Relaxed structures from a DFT study of the reaction Se-Se + HF → Se-F + H-Se of one molecule with one Se-Se bond in amorphous GeSe2

They can include metastable forms, forms that only their symmetry keeps from distorting, and reference structures, such as a clean host or a free molecule. Many lattices were held, and may come from another functional. Learned potentials proposed many of the starting structures, and made any amorphous part.

A cell of the film (34 Ge and 68 Se atoms), relaxed in r2SCAN+rVV10:
102
Lattice="14.4029 -0.4137 -0.1666 -0.4284 14.7986 0.2895 -0.1702 0.2859 14.8278" pbc="T T T"
Se 12.725 0.092 -0.132
Ge 5.504 6.882 0.25
Se 5.321 4.497 0.511
Se 8.896 5.432 0.487
Se 9.087 12.694 0.843
Se 9.647 1.904 1.012
Se 0.687 12.656 0.964
Se 5.683 11.386 1.126
Ge 6.908 13.388 1.367
Se 12.723 5.049 1.469
Ge 3.396 8.185 1.981
Se 13.559 8.899 2.145
Se 5.67 7.739 2.485
Se 0.698 1.427 2.602
Se 1.857 6.506 2.615
Ge 5.071 4.329 2.874
Ge 12.547 6.899 2.94
Se 2.574 10.102 3.047
Se 11.638 -0.267 3.118
Se 7.444 -0.107 3.063
Ge 4.462 11.521 3.148
Se 4.558 1.989 3.178
Se 3.417 13.624 3.253
Se 7.163 4.725 3.937
Se 10.433 7.241 4.016
Ge 2.318 2.048 4.145
Ge 3.286 5.462 4.143
Ge 13.839 -0.143 4.305
Se -0.221 12.702 4.36
Se 13.83 6.434 4.901
Se 5.988 11.023 4.897
Ge 10.424 0.017 5.08
Ge 1.901 13.315 5.108
Se 11.397 3.469 5.245
Ge 6.707 13.253 5.229
Se 9.357 2.195 5.28
Se 1.874 4.031 5.346
Ge 6.37 1.776 5.362
Se 4.352 6.847 5.732
Ge 11.926 7.465 5.88
Se 2.31 0.593 6.006
Ge 6.118 5.229 6.03
Se 12.099 9.833 6.016
Se 8.88 12.834 6.064
Se 1.595 9.991 6.723
Se 5.303 14.432 6.716
Se 12.168 0.351 6.829
Se 2.818 11.974 6.882
Se 5.369 3.228 7.051
Se 7.91 6.35 7.108
Ge 11.767 4.16 7.519
Ge 13.907 10.196 7.546
Se 13.968 3.41 7.99
Se 11.476 6.487 7.983
Se 5.086 9.014 8.145
Se 1.667 6.785 8.2
Se -0.164 12.918 8.266
Se 10.492 11.476 8.721
Ge 12.074 13.183 8.667
Ge 10.803 0.997 8.793
Se 8.641 0.085 8.947
Ge 6.734 7.414 8.864
Se 10.253 3.268 9.111
Se 6.686 11.501 9.058
Ge 3.625 7.58 9.349
Se 13.319 9.149 9.59
Ge 8.653 12.619 9.783
Se 2.396 0.278 10.029
Se 5.237 5.944 9.986
Ge 0.564 7.887 10.02
Se 8.566 8.297 10.097
Se 12.372 -0.112 10.214
Se 2.458 4.081 10.276
Ge 0.11 4.382 10.421
Se 5.996 0.052 10.889
Ge 7.333 10.165 10.939
Se 2.516 8.724 11.089
Se 13.685 5.96 11.184
Ge 1.879 2.109 11.476
Se 14.062 2.316 11.908
Se 8.656 11.818 12.023
Ge 3.399 14.559 12.144
Se 9.543 0.498 12.351
Se 5.616 9.399 12.378
Se -0.412 13.5 12.367
Se 7.195 3.407 12.514
Ge 7.228 1.021 12.662
Se 11.009 4.293 12.919
Se 3.33 12.293 12.874
Se 3.149 1.455 13.373
Se 6.995 7.695 13.45
Se 11.322 8.031 13.529
Se 0.436 9.833 13.521
Ge 1.085 12.146 13.62
Ge 8.993 3.694 14.047
Se 3.301 8.252 14.447
Se 11.383 11.312 14.443
Ge 12.973 13.055 14.359
Ge 10.178 0.274 14.62
Ge 11.023 5.962 14.61
Se 6.123 0.656 14.717
Ge 12.845 9.46 14.683

A cell of the film (34 Ge and 68 Se atoms), relaxed in r2SCAN+rVV10:
102
Lattice="14.4688 0.1733 -0.3084 0.1747 14.6776 0.3222 -0.3135 0.3205 15.156" pbc="T T T"
Ge 10.184 3.689 0.056
Ge 1.498 3.245 0.33
Se 0.745 5.515 0.477
Se 4.136 7.557 0.552
Se 11.582 9.055 0.597
Ge 2.453 9.212 0.612
Se 6.349 12.49 0.563
Se 12.202 4.723 0.826
Ge 14.369 0.921 0.861
Ge 4.806 14.388 0.951
Ge 6.835 2.905 1.226
Se 8.209 9.95 1.556
Se 0.286 13.034 1.609
Se 10.316 13.095 1.562
Se 12.242 1.483 1.823
Se 6.078 5.087 1.929
Se 9.108 2.829 1.976
Se 5.667 1.153 2.261
Se 1.543 1.996 2.357
Ge 10.159 8.729 2.482
Se 1.392 9.511 2.714
Ge 5.637 11.975 2.746
Se 9.399 6.54 2.824
Ge 11.557 5.548 2.945
Se 3.721 13.306 2.884
Se 5.276 9.624 3.058
Ge 9.12 11.706 3.059
Se 13.3 7.129 3.208
Ge 11.606 14.229 3.212
Ge 3.214 9.647 4.212
Ge 6.147 4.618 4.262
Se 10.434 10.16 4.347
Se 7.352 12.585 4.331
Se 9.912 0.272 4.566
Se 13.155 13.054 4.565
Se 11.504 3.966 4.724
Se 7.33 2.626 4.807
Se 3.97 4.011 5.068
Se 2.611 11.578 5.453
Se 7.041 6.444 5.627
Ge 13.282 7.584 5.552
Se 3.44 7.765 5.612
Se 14.296 9.726 5.553
Ge 5.302 2.3 6.022
Se 4.682 14.758 6.214
Ge 11.684 13.864 6.277
Se 11.09 7.628 6.445
Ge 10.583 5.332 6.458
Ge 1.547 8.295 6.951
Se 10.605 11.892 7.132
Se 8.286 5.235 7.155
Se 0.341 6.271 7.306
Se 12.548 0.663 7.413
Ge 3.144 11.361 7.754
Ge 3.271 0.217 7.928
Se 5.526 11.55 7.887
Ge 10.439 1.855 8.009
Se 2.126 2.304 7.961
Se 6.002 2.777 8.225
Se 11.753 4.145 8.236
Se 1.761 13.223 8.317
Se 2.258 9.461 8.901
Se 3.785 5.836 8.968
Se 12.832 9.307 9.032
Ge 3.902 3.459 9.068
Ge 9.827 12.364 9.32
Se 8.139 14.032 9.621
Ge 6.04 12.856 9.81
Se 8.891 10.265 9.88
Se 9.816 6.981 10.221
Se 10.966 1.324 10.373
Se 4.535 14.586 10.352
Ge 11.108 5.022 10.496
Se 11.732 12.961 10.616
Ge 11.933 7.929 10.741
Ge 12.866 10.901 10.781
Se 7.765 3.594 10.889
Ge 3.773 5.548 11.347
Se 13.136 5.959 11.29
Se 3.727 3.177 11.416
Ge 9.996 3.077 11.545
Se 0.593 11.52 11.53
Se 5.809 11.674 11.855
Ge 8.015 10.889 12.002
Se 2.081 6.922 12.248
Se 11.882 9.542 12.474
Se 5.618 6.405 12.617
Ge 7.166 4.642 12.933
Se 7.995 8.919 13.32
Se 9.376 12.262 13.445
Se 10.46 2.266 13.716
Se 14.187 2.344 13.922
Ge 0.546 11.307 13.876
Se 3.182 0.679 14
Se 8.924 5.811 14.023
Se 6.457 2.716 14.076
Ge 2.496 6.264 14.535
Se 0.175 9.019 14.522
Se 13.325 12.958 14.474
Se 3.324 4.025 14.576
Ge 9.344 10.28 14.698
Se 2.724 11.603 14.728

A cell of the film (34 Ge and 68 Se atoms), relaxed in r2SCAN+rVV10:
102
Lattice="14.7423 -0.069 0.022 -0.0664 14.4732 -0.4924 0.0221 -0.4959 14.7514" pbc="T T T"
Se 14.587 9.933 -0.254
Se 4.913 13.547 -0.083
Se 5.598 2.891 0.197
Se 2.621 5.579 0.337
Se 10.636 1.799 0.733
Se 6.287 6.334 0.652
Se 3.66 9.707 0.723
Ge 6.888 12.626 0.814
Se 2.319 1.709 1.085
Se 10.153 5.858 1.18
Ge 1.476 10.386 1.418
Ge 4.614 1.156 1.515
Ge 4.284 6.154 1.93
Ge 10.33 3.698 2.146
Ge 7.99 5.706 2.202
Se 6.318 10.801 2.241
Se 1.923 12.614 2.179
Se 8.338 13.824 2.264
Ge 3.45 8.348 2.669
Se 13.032 11.523 2.652
Se 8.135 3.516 3.087
Se 1.118 8.688 3.056
Se 9.9 10.33 3.266
Se 13.937 0.795 3.423
Ge 14.649 13.078 3.35
Se 12.256 3.736 3.538
Ge 8.055 11.782 3.483
Se 5.203 1.267 3.753
Se 4.702 4.78 3.794
Se 7.918 7.458 3.753
Se 11.83 7.641 4.375
Ge 11.425 11.734 4.375
Ge 2.978 0.527 4.533
Se 4.7 8.865 4.638
Se 10.715 14.005 4.695
Ge 11.86 5.413 5.168
Ge 4.831 6.587 5.355
Ge 14.681 1.112 5.691
Se 1.866 2.495 5.725
Se 7.434 11.933 5.749
Se 0.213 13.319 5.671
Ge 8.454 6.683 5.911
Se 3.856 13.736 5.927
Ge 8.874 13.737 6.221
Se 13.936 5.437 6.314
Se 7.625 1.255 6.374
Se 9.919 4.862 6.416
Ge 11.272 8.706 6.447
Se 12.136 10.918 6.496
Se 2.902 6.102 6.599
Se 8.966 8.767 6.883
Se 6.453 6.007 6.988
Se 12.967 1.736 7.226
Ge 5.553 0.531 7.498
Ge 13.739 3.825 8.008
Se 12.397 8.059 8.449
Se 9.867 13.435 8.381
Se 4.491 2.52 8.468
Ge 3.289 7.406 8.529
Se 1.127 8.324 8.57
Se 5.042 9.034 8.598
Se 6.101 13.477 8.669
Se 1.256 3.746 8.762
Se 2.6 11.97 9.177
Se 8.353 2.431 9.309
Se 8.978 6.169 9.665
Ge 11.35 6.314 9.679
Se 12.18 4.109 9.76
Ge 8.137 0.128 9.875
Se 3.834 5.971 10.346
Ge 4.019 10.406 10.263
Se 8.874 9.918 10.582
Ge 1.688 5.064 10.729
Se 0.232 0.024 10.771
Ge 4.404 2.298 10.833
Ge 0.93 8.624 10.897
Se 14.033 10.277 11.026
Ge 2.186 13.467 10.983
Ge 9.369 7.758 11.408
Se 5.594 11.749 11.426
Ge 7.994 2.61 11.627
Se 11.675 0.951 11.788
Se 5.932 3.78 11.912
Se 0.194 6.535 11.872
Se 11.627 7.241 11.873
Se 2.344 3.017 12.043
Se 2.952 9.171 11.989
Se 4.239 0.266 12.059
Se 8.034 0.312 12.253
Ge 7.236 10.3 12.257
Ge 13.718 0.301 12.8
Se 9.406 4.011 12.887
Se 6.232 8.262 12.893
Ge -0.036 11.378 13.023
Se 2.023 12.548 13.152
Ge 11.115 2.506 13.489
Se 8.325 7.371 13.477
Se 13.082 3.84 13.708
Se 13.062 12.89 13.666
Se 8.459 11.502 13.867
Se 14.348 2.004 14.42
Ge 3.349 2.905 14.491

A cell of the film with the gas or its products, at a minimum along the reaction's path (1 F, 34 Ge, 1 H and 68 Se atoms), relaxed in r2SCAN+rVV10:
104
Lattice="14.85 -0.4396 0.6758 -0.4417 14.331 0.0771 0.707 0.0677 14.2996" pbc="T T T"
Se 2.862 3.993 0.871
Se 13.391 6.157 0.886
Se 0.2 9.859 0.922
Se 6.686 3.29 0.955
Ge 4.428 2.147 1.375
Ge 12.903 8.417 1.428
Se 10.294 3.393 1.458
Se 8.461 9.713 2.122
Ge 12.201 4.62 2.272
Se 3.283 13.157 2.38
Ge 13.037 1.163 2.545
Se 6.259 6.882 2.607
Ge 8.722 7.261 2.774
Ge 5.396 11.792 2.767
Se 14.034 3.277 2.889
Ge 6.247 4.572 2.917
Se 3.065 8.479 2.893
Se 10.674 0.879 3.045
Ge 0.767 9.018 3.055
Se 11.699 8.944 3.407
Se 14.636 -0.306 3.613
Se 1.452 1.665 3.552
Se 4.021 4.142 3.728
Se 10.227 12.858 3.697
Se 6.423 13.942 3.657
Se 11.145 5.218 4.327
Se 7.874 3.666 4.388
Se 14.674 6.543 4.543
Se 0.464 10.707 4.697
Ge 12.414 7.148 4.772
Ge 8.237 13.267 4.989
Se 3.212 7.955 5.179
Se 4.1 11.816 5.262
H 11.38 13.518 5.325
Se 8.137 7.551 5.476
F 12.338 -0.257 5.841
Ge 1.024 2.1 5.91
Ge 2.456 10.126 5.852
Se 8.048 11.084 5.876
Ge 4.374 3.617 6.01
Ge 7.658 5.26 6.101
Se 9.24 0.57 6.573
Se 5.237 1.57 6.637
Se 1.74 -0.002 6.785
Se 13.608 2.326 6.848
Se 2.139 4.008 6.784
Ge 5.908 11.265 6.809
Se 11.968 7.963 6.953
Se 5.546 5.39 7.143
Ge 9.728 7.297 7.284
Se 5.449 9.042 7.414
Se 9.424 4.969 7.662
Se 0.437 7.299 8.136
Se 2.07 10.855 8.069
Se 12.608 13.021 8.305
Se 5.578 13.07 8.278
Ge 8.055 -0.076 8.538
Ge 13.201 0.994 8.758
Ge 5.176 2.595 8.934
Ge 1.554 0.334 9.115
Se 9.122 8.65 9.149
Ge 0.375 9.499 9.091
Se 11.197 1.826 9.689
Se 3.91 6.902 9.653
Ge 5.652 8.53 9.731
Se 7.379 1.811 9.763
Se 12.954 9.831 9.767
Se 3.769 0.427 10.071
Se 0.475 6.001 10.092
Se 7.578 7.178 10.126
Se 8.737 12.836 10.195
Se 14.86 1.565 10.4
Ge 13.209 12.116 10.361
Se 0.586 12.747 10.467
Se 5.604 10.681 10.639
Ge 10.707 -0.016 11.137
Ge 2.161 7.355 11.14
Se 11.924 7.13 11.279
Se 1.133 9.451 11.335
Se 2.384 3.513 11.561
Se 9.084 4.261 11.899
Se 5.865 4.54 11.872
Ge 3.268 1.435 12.224
Se 11.937 12.936 12.169
Se 9.343 9.864 12.42
Ge 11.044 5.317 12.535
Se 12.862 3.783 12.573
Ge 3.833 4.783 12.989
Ge 5.418 10.651 13.005
Ge 11.108 8.443 13.079
Se 3.28 11.641 13.078
Se 9.932 0.89 13.219
Se 5.438 1.008 13.244
Se 2.782 6.901 13.349
Ge 7.542 5.413 13.482
Se 2.01 0.3 13.877
Ge 11.867 2.128 13.939
Se 5.995 8.616 14.074
Se 12.7 9.9 14.064
Se 7.025 12.081 14.083
Ge 8.029 9.887 14.408
Ge 3.649 13.535 14.417
Se 13.715 0.736 14.506
Se 10.524 6.645 14.515

A cell of the film with the gas or its products, at a minimum along the reaction's path (1 F, 34 Ge, 1 H and 68 Se atoms), relaxed in r2SCAN+rVV10:
104
Lattice="14.85 -0.4396 0.6758 -0.4417 14.331 0.0771 0.707 0.0677 14.2996" pbc="T T T"
Se 12.531 0.247 0.742
Se 2.875 4.037 0.925
Se 13.373 6.07 0.949
Se 6.655 3.327 1.017
Se 0.221 9.825 0.998
Ge 4.409 2.168 1.451
Ge 12.945 8.34 1.477
Se 10.209 3.302 1.709
Se 8.486 9.725 2.163
Ge 12.2 4.487 2.349
Se 2.962 13.02 2.394
Se 6.297 6.944 2.64
Se 14.157 3.216 2.712
Ge 8.754 7.277 2.819
Ge 13.216 1.052 2.888
Ge 5.22 11.982 2.942
F 12.645 12.014 2.881
Ge 6.243 4.638 2.97
Se 3.125 8.52 2.986
Se 9.907 -0.215 3.146
Se 0.183 0.141 3.065
Ge 0.81 8.994 3.13
H 12.504 11.159 3.255
Se 11.71 8.848 3.455
Se 1.696 1.836 3.641
Se 6.258 -0.061 3.725
Se 4.021 4.274 3.817
Se 7.871 3.741 4.445
Se 11.533 0.809 4.549
Se 11.26 5.126 4.452
Se 14.755 6.492 4.573
Ge 12.501 7.079 4.847
Se 0.435 10.636 4.805
Ge 7.843 13.844 4.923
Se 3.248 7.939 5.259
Se 3.952 11.892 5.361
Se 8.262 7.598 5.555
Se 7.935 11.537 5.575
Ge 1.118 2.195 5.954
Ge 2.445 10.079 5.956
Ge 4.373 3.776 6.105
Ge 7.69 5.327 6.17
Se 9.011 0.887 6.675
Se 1.762 0.066 6.823
Se 5.191 1.721 6.759
Se 13.633 2.311 6.778
Ge 5.922 11.455 6.77
Se 2.13 4.124 6.902
Se 12.073 7.917 7.023
Se 5.594 5.506 7.25
Ge 9.825 7.278 7.368
Se 5.699 9.194 7.37
Se 9.453 4.955 7.72
Se 2.083 10.763 8.186
Se 12.557 13.147 8.24
Se 0.325 7.265 8.258
Se 5.507 13.175 8.314
Ge 7.936 0.081 8.646
Ge 13.191 1.096 8.773
Ge 1.542 0.415 9.134
Ge 5.098 2.74 9.057
Ge 0.305 9.485 9.177
Se 9.239 8.602 9.258
Se 3.885 7.131 9.603
Se 11.206 1.968 9.719
Ge 5.706 8.678 9.7
Se 12.892 9.875 9.814
Se 7.25 1.885 9.97
Se 3.746 0.522 10.102
Se 7.557 7.219 10.125
Se 0.555 5.992 10.218
Se 8.742 12.969 10.178
Ge 13.161 12.184 10.294
Se 14.853 1.662 10.399
Se 0.531 12.806 10.42
Se 5.769 10.795 10.668
Ge 10.686 0.115 11.164
Ge 2.196 7.443 11.201
Se 12.024 7.017 11.431
Se 1.006 9.454 11.437
Se 2.381 3.575 11.637
Se 5.873 4.608 11.902
Se 9.122 4.269 11.958
Se 11.928 13.035 12.124
Ge 3.221 1.47 12.276
Se 9.386 9.799 12.476
Ge 11.114 5.206 12.69
Se 12.889 3.601 12.868
Ge 3.86 4.836 13.046
Ge 5.454 10.715 13.026
Se 3.288 11.666 13.002
Ge 11.127 8.359 13.175
Se 9.861 0.89 13.278
Se 5.356 0.997 13.359
Se 2.839 6.972 13.398
Ge 7.575 5.445 13.522
Se 1.877 0.296 13.817
Se 5.996 8.672 14.105
Se 7.064 12.118 14.103
Ge 11.762 2.016 14.241
Se 12.69 9.843 14.16
Ge 3.492 13.521 14.434
Ge 8.044 9.918 14.453
Se 10.538 6.57 14.627

A cell of the film with the gas or its products, at a minimum along the reaction's path (1 F, 34 Ge, 1 H and 68 Se atoms), relaxed in r2SCAN+rVV10:
104
Lattice="14.85 -0.4396 0.6758 -0.4417 14.331 0.0771 0.707 0.0677 14.2996" pbc="T T T"
Se 13.32 6.247 0.713
Se 0.193 9.943 0.814
Se 2.973 4.076 0.925
Se 6.73 3.253 0.999
Ge 4.449 2.145 1.409
Ge 12.898 8.489 1.366
Se 10.385 3.254 1.65
Se 8.464 9.677 2.126
Ge 12.353 4.665 2.201
Se 14.319 3.386 2.311
Se 3.271 13.171 2.402
Ge 13.15 1.363 2.624
Se 6.308 6.857 2.632
Ge 8.765 7.24 2.819
Se 3.109 8.624 2.82
Ge 5.364 11.767 2.836
Ge 0.797 9.128 2.946
Ge 6.293 4.549 2.955
Se 11.716 9.007 3.352
Se 6.489 13.881 3.641
Se 1.514 1.793 3.669
Se 11.061 1.77 3.732
Se 14.622 -0.122 3.817
Se 4.069 4.165 3.796
Se 10.239 12.442 3.753
Se 11.399 5.173 4.341
Se 7.934 3.648 4.413
Se 14.74 6.635 4.395
Se 0.421 10.778 4.609
H 11.092 13.254 4.65
Ge 12.489 7.228 4.695
Ge 8.297 13.128 4.953
Se 3.196 8.037 5.095
F 11.745 0.72 5.194
Se 4.039 11.868 5.286
Se 8.164 7.535 5.51
Ge 2.383 10.175 5.799
Se 7.922 10.978 5.869
Ge 1.092 2.198 6.02
Ge 4.448 3.613 6.066
Ge 7.761 5.231 6.137
Se 9.336 0.341 6.628
Se 5.252 1.533 6.659
Se 1.737 0.053 6.836
Ge 5.821 11.215 6.828
Se 13.669 2.409 6.934
Se 2.252 4.056 6.927
Se 12.032 8.043 6.882
Se 5.675 5.321 7.239
Ge 9.82 7.309 7.262
Se 5.318 8.984 7.408
Se 9.591 4.966 7.627
Se 1.969 10.865 8.023
Se 0.393 7.267 8.141
Se 12.554 13.118 8.221
Se 5.505 13.007 8.328
Ge 7.998 -0.162 8.528
Ge 13.19 1.057 8.808
Ge 5.193 2.567 8.958
Se 9.155 8.617 9.143
Ge 0.319 9.476 9.072
Ge 1.529 0.345 9.162
Se 11.15 1.847 9.699
Se 3.903 6.798 9.662
Ge 5.644 8.438 9.701
Se 7.383 1.75 9.758
Se 12.886 9.813 9.757
Se 3.735 0.412 10.127
Se 0.453 5.973 10.098
Se 7.603 7.112 10.06
Se 8.687 12.797 10.228
Ge 13.148 12.115 10.257
Se 0.51 12.719 10.422
Se 14.833 1.562 10.485
Se 5.565 10.579 10.636
Ge 10.648 -0.021 11.12
Ge 2.151 7.327 11.123
Se 11.934 7.016 11.312
Se 1.127 9.432 11.302
Se 2.35 3.512 11.647
Se 9.081 4.191 11.925
Se 5.868 4.5 11.878
Se 11.915 12.945 12.094
Ge 3.246 1.431 12.269
Se 9.299 9.745 12.407
Ge 11.043 5.217 12.59
Se 12.852 3.653 12.735
Ge 3.851 4.793 13.01
Ge 5.419 10.606 13.009
Ge 11.083 8.358 13.075
Se 3.306 11.656 13.056
Se 9.865 0.827 13.233
Se 5.418 1.025 13.281
Se 2.782 6.909 13.34
Ge 7.543 5.364 13.501
Se 1.982 0.275 13.898
Ge 11.809 1.97 14.047
Se 12.623 9.906 13.998
Se 5.97 8.569 14.095
Se 7.036 12.02 14.077
Ge 8.013 9.825 14.42
Ge 3.635 13.528 14.44
Se 10.476 6.579 14.535
Se 13.428 0.42 14.796

A cell of the film after the reaction (1 F, 34 Ge, 1 H and 68 Se atoms), relaxed in r2SCAN+rVV10:
104
Lattice="14.85 -0.4396 0.6758 -0.4417 14.331 0.0771 0.707 0.0677 14.2996" pbc="T T T"
Se 13.339 6.244 0.72
Se 0.199 9.947 0.804
Se 2.971 4.1 0.912
Se 6.728 3.246 0.984
Ge 12.908 8.49 1.345
Ge 4.438 2.158 1.389
Se 10.373 3.295 1.627
Se 8.439 9.626 2.097
Ge 12.348 4.674 2.206
Se 14.304 3.382 2.373
Se 3.366 13.203 2.399
Ge 13.105 1.364 2.636
Se 6.289 6.844 2.611
Ge 8.749 7.191 2.795
Se 3.111 8.616 2.8
Ge 5.444 11.766 2.824
Ge 6.279 4.538 2.941
Ge 0.805 9.139 2.939
H 9.768 11.585 3.169
Se 11.703 9.003 3.313
Se 1.491 1.742 3.627
Se 6.625 13.86 3.627
Se 11.008 1.775 3.72
Se 14.552 -0.137 3.839
Se 4.059 4.137 3.78
Se 10.488 12.554 4.03
Se 11.391 5.189 4.347
Se 7.929 3.654 4.4
Se 14.732 6.661 4.409
Se 0.469 10.818 4.582
Ge 12.476 7.246 4.687
Ge 8.402 13.157 5.018
Se 3.215 8.049 5.079
F 11.638 0.694 5.154
Se 4.105 11.873 5.267
Se 8.15 7.55 5.47
Ge 2.425 10.198 5.779
Se 8.012 11.013 5.946
Ge 1.08 2.192 5.975
Ge 4.437 3.612 6.057
Ge 7.746 5.249 6.111
Se 9.323 0.419 6.679
Se 5.258 1.544 6.665
Se 1.744 0.055 6.806
Ge 5.872 11.232 6.83
Se 13.65 2.386 6.879
Se 2.229 4.055 6.89
Se 11.999 8.105 6.853
Se 5.654 5.346 7.201
Ge 9.798 7.341 7.233
Se 5.346 9.004 7.397
Se 9.575 4.999 7.608
Se 1.993 10.885 8.001
Se 0.401 7.288 8.106
Se 12.549 13.117 8.197
Se 5.508 13.016 8.33
Ge 7.989 -0.14 8.559
Ge 13.189 1.056 8.775
Ge 5.18 2.577 8.962
Ge 0.336 9.495 9.044
Ge 1.535 0.354 9.132
Se 9.137 8.648 9.116
Se 3.908 6.808 9.634
Se 11.168 1.862 9.698
Ge 5.645 8.449 9.691
Se 12.9 9.824 9.738
Se 7.359 1.763 9.793
Se 3.733 0.42 10.118
Se 0.452 5.99 10.061
Se 7.61 7.136 10.06
Ge 13.153 12.129 10.237
Se 8.687 12.814 10.245
Se 14.839 1.575 10.44
Se 0.516 12.732 10.397
Se 5.539 10.591 10.625
Ge 10.661 -0.005 11.117
Ge 2.154 7.336 11.091
Se 11.933 7.027 11.27
Se 1.144 9.447 11.272
Se 2.341 3.511 11.647
Se 9.082 4.205 11.902
Se 5.864 4.516 11.863
Se 11.933 12.961 12.083
Ge 3.243 1.433 12.266
Se 9.322 9.778 12.381
Ge 11.046 5.234 12.56
Se 12.857 3.676 12.71
Ge 3.847 4.803 12.995
Ge 11.099 8.374 13.036
Ge 5.411 10.604 12.996
Se 3.302 11.659 13.076
Se 9.87 0.856 13.219
Se 5.423 1.033 13.256
Se 2.776 6.919 13.31
Ge 7.543 5.364 13.487
Se 2 0.279 13.919
Ge 11.81 2.006 14.032
Se 5.977 8.551 14.048
Se 12.648 9.909 13.967
Se 7.041 12.008 14.061
Ge 8.015 9.81 14.375
Ge 3.665 13.54 14.443
Se 10.487 6.603 14.498
Se 13.427 0.456 14.784

A cell of the film after the gas was taken out (34 Ge and 68 Se atoms), relaxed in r2SCAN+rVV10:
102
Lattice="14.85 -0.4396 0.6758 -0.4417 14.331 0.0771 0.707 0.0677 14.2996" pbc="T T T"
Se 2.872 4.029 0.845
Se 6.678 3.275 0.937
Se 13.371 6.172 0.903
Se 0.178 9.872 0.934
Ge 4.406 2.153 1.338
Ge 12.88 8.431 1.449
Se 10.283 3.369 1.5
Se 8.474 9.698 2.122
Ge 12.2 4.606 2.276
Se 3.424 13.211 2.384
Ge 13.06 1.177 2.584
Se 6.245 6.865 2.601
Se 14.084 3.292 2.824
Ge 8.709 7.241 2.78
Ge 5.501 11.771 2.754
Ge 6.228 4.553 2.901
Se 3.059 8.48 2.877
Ge 0.768 9.038 3.063
Se 10.787 0.92 3.293
Se 11.673 8.946 3.429
Se 1.465 1.621 3.523
Se 14.58 -0.322 3.704
Se 3.995 4.125 3.706
Se 6.614 13.869 3.663
Se 10.536 12.951 4.071
Se 11.162 5.19 4.342
Se 7.846 3.647 4.38
Se 14.673 6.573 4.573
Se 0.513 10.748 4.689
Ge 12.4 7.143 4.777
Ge 8.398 13.231 5.072
Se 3.235 7.968 5.163
Se 4.186 11.806 5.242
Se 8.104 7.532 5.475
Ge 2.506 10.147 5.835
Ge 0.994 2.076 5.852
Ge 4.324 3.602 5.994
Se 8.157 11.072 6.002
Ge 7.613 5.24 6.09
Se 9.254 0.61 6.638
Se 5.203 1.567 6.64
Se 13.521 2.183 6.679
Se 2.07 3.998 6.738
Ge 5.97 11.267 6.822
Se 1.281 14.316 6.823
Se 11.934 7.922 6.965
Se 5.487 5.387 7.114
Ge 9.69 7.264 7.286
Se 5.463 9.05 7.421
Se 9.366 4.938 7.662
Se 0.424 7.311 8.114
Se 2.107 10.855 8.059
Se 12.517 13.075 8.193
Se 5.579 13.079 8.274
Ge 8.033 -0.039 8.566
Ge 13.151 1.025 8.709
Ge 5.13 2.604 8.934
Ge 1.528 0.355 9.063
Ge 0.377 9.521 9.054
Se 9.114 8.608 9.166
Se 3.879 6.927 9.627
Se 11.181 1.883 9.69
Ge 5.645 8.528 9.736
Se 12.941 9.831 9.697
Se 7.322 1.835 9.792
Se 3.726 0.421 10.06
Se 0.457 6.023 10.078
Se 7.554 7.156 10.149
Ge 13.148 12.126 10.239
Se 8.706 12.878 10.226
Se 14.841 1.613 10.305
Se 0.514 12.769 10.382
Se 5.601 10.681 10.645
Ge 10.69 0.029 11.13
Ge 2.137 7.383 11.122
Se 11.944 7.114 11.297
Se 1.108 9.481 11.308
Se 2.357 3.504 11.56
Se 5.854 4.557 11.838
Se 9.093 4.262 11.885
Se 11.948 12.971 12.086
Ge 3.247 1.426 12.224
Se 9.35 9.846 12.414
Se 12.871 3.764 12.627
Ge 11.055 5.301 12.551
Ge 3.821 4.799 12.956
Ge 5.43 10.647 13.014
Ge 11.11 8.426 13.087
Se 3.288 11.624 13.126
Se 9.927 0.9 13.226
Se 5.432 1.011 13.205
Se 2.763 6.914 13.325
Ge 7.539 5.403 13.467
Se 2.023 0.282 13.903
Ge 11.859 2.111 13.986
Se 6.005 8.608 14.074
Se 12.68 9.901 14.074
Se 7.054 12.072 14.075
Ge 8.044 9.872 14.405
Ge 3.684 13.538 14.429
Se 10.511 6.629 14.52
Se 13.659 0.665 14.565
